Relaxed surfaces of Ta3Au4 (I4/mmm)

Miller indices refer to the conventional cell with roughly a = 3.4 Å, c = 21.6 Å. A slab's termination, or an adsorbate's site, needn't be the most stable one. Unless it was free, the lattice is the bulk crystal's, which may come from another functional.

A (001) slab (4 Au and 3 Ta atoms), relaxed in RPBE:
7
Lattice="3.4566 0 0 0 3.4566 0 0 0 24.0638" pbc="T T F"
Au 0 0 7.527
Au 1.728 1.728 8.981
Ta 0 0 10.507
Ta 1.728 1.728 12.032
Ta 0 0 13.557
Au 1.728 1.728 15.083
Au 0 0 16.537

A (001) slab with O added as an adsorbate (16 Au, 1 O and 12 Ta atoms), relaxed in RPBE with the first 16 atoms held:
29
Lattice="6.9132 0 0 0 6.9132 0 0 0 24.0638" pbc="T T F"
Au 0 0 6.277
Au 3.457 0 6.277
Au 0 3.457 6.277
Au 3.457 3.457 6.277
Au 1.728 1.728 7.731
Au 5.185 1.728 7.731
Au 1.728 5.185 7.731
Au 5.185 5.185 7.731
Ta 0 0 9.257
Ta 3.457 0 9.257
Ta 0 3.457 9.257
Ta 3.457 3.457 9.257
Ta 1.728 1.728 10.782
Ta 5.185 1.728 10.782
Ta 1.728 5.185 10.782
Ta 5.185 5.185 10.782
Ta 0.004 0.029 12.305
Ta 0.004 3.428 12.305
Ta 3.438 3.466 12.303
Ta 3.438 6.904 12.303
Au 5.081 1.728 13.828
Au 1.667 5.185 13.839
Au 5.305 5.185 13.772
Au 1.801 1.728 13.885
Au 6.781 3.482 15.338
Au 3.545 3.619 15.284
Au 3.545 6.751 15.284
Au 6.781 6.888 15.338
O 0.855 1.728 16.068

A (001) slab with O added as an adsorbate (16 Au, 1 O and 12 Ta atoms), relaxed in RPBE with the first 16 atoms held:
29
Lattice="6.9132 0 0 0 6.9132 0 0 0 24.0638" pbc="T T F"
Au 0 0 6.277
Au 3.457 0 6.277
Au 0 3.457 6.277
Au 3.457 3.457 6.277
Au 1.728 1.728 7.731
Au 5.185 1.728 7.731
Au 1.728 5.185 7.731
Au 5.185 5.185 7.731
Ta 0 0 9.257
Ta 3.457 0 9.257
Ta 0 3.457 9.257
Ta 3.457 3.457 9.257
Ta 1.728 1.728 10.782
Ta 5.185 1.728 10.782
Ta 1.728 5.185 10.782
Ta 5.185 5.185 10.782
Ta 0.005 0.005 12.305
Ta 3.449 3.449 12.298
Ta 6.902 3.448 12.31
Ta 3.448 6.902 12.31
Au 5.141 1.709 13.838
Au 1.76 1.76 13.828
Au 1.709 5.141 13.838
Au 5.222 5.222 13.804
Au 6.825 3.472 15.311
Au 3.56 3.56 15.297
Au 3.472 6.825 15.311
Au 6.82 6.82 15.332
O 1.337 1.337 15.978
